Relaxed structures: Fm-3m BaF2(111) on F-43m ZnS(111)A

3 cells of BaF2(111) on 4 of ZnS(111)A, with [11-2] along [10-1]; the film is strained by +0.8% and +0.8% in the plane and −0.5% along its normal. The learned potential PET-MAD placed the film on the substrate, for up to three pairs of terminations. DFT then relaxed up to 6 Å on each side of the interface, with the rest of the substrate held and the rest of the film rigid, and the same atoms of each slab alone.

The interface (18 Ba, 36 F, 32 S and 32 Zn atoms), relaxed in r2SCAN+rVV10:
118
Lattice="7.595 0 0 -3.7975 6.5775 0 0 0 57.6" pbc="T T F"
Zn -0.002 6.574 6.677
S 3.798 4.388 7.41
S 1.969 1.057 7.495
S 5.622 1.058 7.487
S 0.003 4.468 7.508
Zn -0.002 2.191 8.078
Zn 3.796 2.352 8.39
Zn -2.036 5.405 8.395
Zn 2.04 5.409 8.393
S 0 2.194 10.485
S 3.797 2.2 10.688
S -1.904 5.479 10.694
S 1.905 5.481 10.691
Zn 0.001 0.033 11.405
Zn 3.798 0.003 11.411
Zn -1.873 3.274 11.403
Zn 1.873 3.276 11.403
S 0 0 13.73
S 3.798 0 13.73
S -1.899 3.289 13.73
S 1.899 3.289 13.73
Zn 1.899 1.096 14.505
Zn 5.696 1.096 14.505
Zn 0 4.385 14.505
Zn 3.797 4.385 14.505
S 1.899 1.096 16.831
S 5.696 1.096 16.831
S 0 4.385 16.831
S 3.797 4.385 16.831
Zn 0 2.192 17.606
Zn 3.797 2.192 17.606
Zn -1.899 5.481 17.606
Zn 1.899 5.481 17.606
S 0 2.192 19.931
S 3.797 2.192 19.931
S -1.899 5.481 19.931
S 1.899 5.481 19.931
Zn 0 0 20.706
Zn 3.798 0 20.706
Zn -1.899 3.289 20.706
Zn 1.899 3.289 20.706
S 0 0 23.032
S 3.798 0 23.032
S -1.899 3.289 23.032
S 1.899 3.289 23.032
Zn 1.899 1.096 23.807
Zn 5.696 1.096 23.807
Zn 0 4.385 23.807
Zn 3.797 4.385 23.807
S 5.66 1.008 26.124
S 1.844 1.167 26.125
S 0 4.382 26.145
S 3.889 4.392 26.124
Zn 3.798 2.189 26.822
Zn -0.114 2.186 26.945
Zn 1.959 5.38 26.945
Zn -1.844 5.578 26.946
S 3.798 2.186 29.192
S -0.339 2.088 29.259
S 2.154 5.231 29.259
S -1.815 5.819 29.26
Zn 1.666 3.022 29.589
Zn -2.007 3.615 29.589
Zn 0.342 6.499 29.589
F 4.811 0.058 31.631
F 1.45 2.371 31.63
F 5.133 4.126 31.63
Ba 3.798 6.57 32.058
Ba 0 4.377 32.502
Ba 3.798 2.185 32.609
F -1.178 2.099 33.271
F 2.562 4.496 33.271
F -1.383 6.537 33.271
F 3.798 6.569 35.02
F 0 4.376 35.072
F 3.798 2.184 35.161
Ba -1.232 2.147 35.945
Ba 2.548 4.423 35.945
Ba -1.314 6.559 35.945
F 1.266 2.184 36.817
F 5.064 4.376 36.817
F 1.266 6.569 36.817
F 6.331 2.186 38.603
F 2.533 4.378 38.603
F -1.264 6.571 38.603
Ba 1.267 2.185 39.478
Ba 5.064 4.378 39.478
Ba 1.267 6.57 39.478
F 3.798 2.184 40.353
F 0 4.376 40.353
F 3.798 6.569 40.353
F 1.267 2.186 42.139
F 5.065 4.378 42.139
F 1.267 6.571 42.139
Ba 3.799 2.185 43.014
Ba 0.001 4.378 43.014
Ba 3.799 6.57 43.014
F 6.33 2.184 43.889
F 2.532 4.376 43.889
F -1.265 6.569 43.889
F 3.799 2.186 45.674
F 0.001 4.378 45.674
F 3.799 6.571 45.674
Ba 6.325 2.185 46.56
Ba 2.528 4.377 46.56
Ba -1.27 6.57 46.56
F 1.267 2.185 47.455
F 5.064 4.377 47.455
F 1.267 6.57 47.455
F 6.33 2.18 49.2
F 2.532 4.373 49.2
F -1.265 6.565 49.2
Ba 1.264 2.178 50.091
Ba 5.061 4.37 50.091
Ba 1.264 6.563 50.091
F 3.799 2.18 50.895
F 0.001 4.372 50.895
F 3.799 6.565 50.895

The strained slab of Fm-3m BaF2(111) alone (18 Ba and 36 F atoms), relaxed in r2SCAN+rVV10:
54
Lattice="7.595 0 0 -3.7975 6.5775 0 0 0 33.6" pbc="T T F"
F 1.269 2.179 7.155
F 5.066 4.37 7.155
F 1.266 6.564 7.156
Ba 3.798 2.175 7.957
Ba 0 4.368 7.956
Ba 3.798 6.561 7.954
F 6.331 2.175 8.846
F 2.533 4.37 8.846
F -1.266 6.56 8.846
F 3.8 2.178 10.589
F 0.002 4.37 10.589
F 3.8 6.563 10.588
Ba 6.33 2.175 11.483
Ba 2.533 4.369 11.483
Ba -1.266 6.561 11.483
F 1.268 2.177 12.368
F 5.065 4.369 12.368
F 1.268 6.562 12.368
F 6.332 2.179 14.153
F 2.535 4.371 14.153
F -1.263 6.564 14.153
Ba 1.269 2.178 15.029
Ba 5.066 4.371 15.029
Ba 1.269 6.563 15.029
F 3.8 2.177 15.903
F 0.002 4.369 15.903
F 3.8 6.562 15.903
F 1.269 2.179 17.689
F 5.066 4.371 17.689
F 1.269 6.564 17.689
Ba 3.8 2.178 18.564
Ba 0.003 4.371 18.564
Ba 3.8 6.563 18.564
F 6.331 2.177 19.439
F 2.534 4.369 19.439
F -1.264 6.562 19.439
F 3.8 2.179 21.224
F 0.003 4.371 21.224
F 3.801 6.564 21.224
Ba 6.327 2.178 22.111
Ba 2.53 4.37 22.111
Ba -1.268 6.563 22.111
F 1.268 2.178 23.006
F 5.066 4.37 23.006
F 1.268 6.563 23.006
F 6.332 2.173 24.75
F 2.534 4.366 24.75
F -1.263 6.558 24.75
Ba 1.265 2.171 25.641
Ba 5.063 4.364 25.641
Ba 1.265 6.556 25.641
F 3.801 2.173 26.445
F 0.003 4.365 26.445
F 3.801 6.558 26.445

The interface (18 Ba, 36 F, 32 S and 32 Zn atoms), relaxed in r2SCAN+rVV10:
118
Lattice="7.595 0 0 -3.7975 6.5775 0 0 0 57.6" pbc="T T F"
S 1.9 1.062 6.529
S -0.032 4.409 6.531
S 3.834 4.409 6.53
Zn -1.897 5.488 7.404
Zn 0.385 2.419 7.463
Zn 3.415 2.419 7.461
Zn 1.9 5.043 7.461
S -0.017 2.185 9.727
S 3.81 2.186 9.725
S -1.898 5.483 9.749
S 1.898 5.5 9.726
Zn -1.901 3.311 10.505
Zn 1.896 3.291 10.517
Zn -3.78 6.568 10.506
Zn -0.018 6.57 10.505
S 0 0 12.834
S 3.798 0 12.834
S -1.899 3.289 12.834
S 1.899 3.289 12.834
Zn 1.899 1.096 13.609
Zn 5.696 1.096 13.609
Zn 0 4.385 13.609
Zn 3.797 4.385 13.609
S 1.899 1.096 15.935
S 5.696 1.096 15.935
S 0 4.385 15.935
S 3.797 4.385 15.935
Zn 0 2.192 16.71
Zn 3.797 2.192 16.71
Zn -1.899 5.481 16.71
Zn 1.899 5.481 16.71
S 0 2.192 19.035
S 3.797 2.192 19.035
S -1.899 5.481 19.035
S 1.899 5.481 19.035
Zn 0 0 19.811
Zn 3.798 0 19.811
Zn -1.899 3.289 19.811
Zn 1.899 3.289 19.811
S 0 0 22.136
S 3.798 0 22.136
S -1.899 3.289 22.136
S 1.899 3.289 22.136
Zn 1.899 1.096 22.911
Zn 5.696 1.096 22.911
Zn 0 4.385 22.911
Zn 3.797 4.385 22.911
S 1.886 1.087 25.242
S 5.626 1.114 25.243
S 0.01 4.313 25.215
S 3.788 4.41 25.251
Zn -0.037 2.125 26.041
Zn -1.848 5.46 25.965
Zn 1.852 5.492 25.973
Zn 3.739 2.23 26.061
S -1.75 5.446 28.273
S 1.812 5.54 28.29
S -0.118 2.04 28.363
S 3.624 2.332 28.431
Zn 3.808 0.151 29.082
Zn 5.612 3.296 29.136
Zn 1.605 3.393 29.053
Zn 3.86 6.376 29.081
F 5.854 2.742 30.998
F 1.018 3.453 30.963
S 4.03 5.269 31.03
F 3.933 0.389 31.116
Ba -0.887 4.916 32.424
Ba 2.958 2.82 32.481
Ba 6.48 0.754 32.577
F 1.491 0.822 33.375
F 1.566 5.071 33.443
F 5.333 2.938 33.584
F -0.983 5.112 35.126
F 6.576 0.712 35.212
F 2.804 2.89 35.166
Ba 1.534 0.706 36.038
Ba 5.325 2.92 36.136
Ba 1.53 5.082 36.075
F 4.061 0.711 36.969
F 0.264 2.903 36.969
F 4.061 5.096 36.969
F 1.531 0.713 38.755
F 5.328 2.905 38.755
F 1.531 5.098 38.755
Ba 4.062 0.712 39.63
Ba 0.265 2.905 39.63
Ba 4.062 5.097 39.63
F 6.593 0.711 40.504
F 2.796 2.903 40.504
F -1.002 5.096 40.504
F 4.062 0.713 42.29
F 0.265 2.905 42.29
F 4.062 5.098 42.29
Ba 6.594 0.712 43.165
Ba 2.796 2.905 43.165
Ba -1.001 5.097 43.165
F 1.53 0.711 44.04
F 5.327 2.903 44.04
F 1.53 5.096 44.04
F 6.594 0.713 45.826
F 2.796 2.905 45.826
F -1.001 5.098 45.826
Ba 1.525 0.712 46.712
Ba 5.323 2.904 46.712
Ba 1.525 5.097 46.712
F 4.062 0.712 47.607
F 0.264 2.904 47.607
F 4.062 5.097 47.607
F 1.53 0.708 49.352
F 5.327 2.9 49.352
F 1.53 5.093 49.352
Ba 4.059 0.705 50.243
Ba 0.261 2.898 50.243
Ba 4.059 5.09 50.243
F 6.594 0.707 51.046
F 2.796 2.899 51.046
F -1.001 5.092 51.046
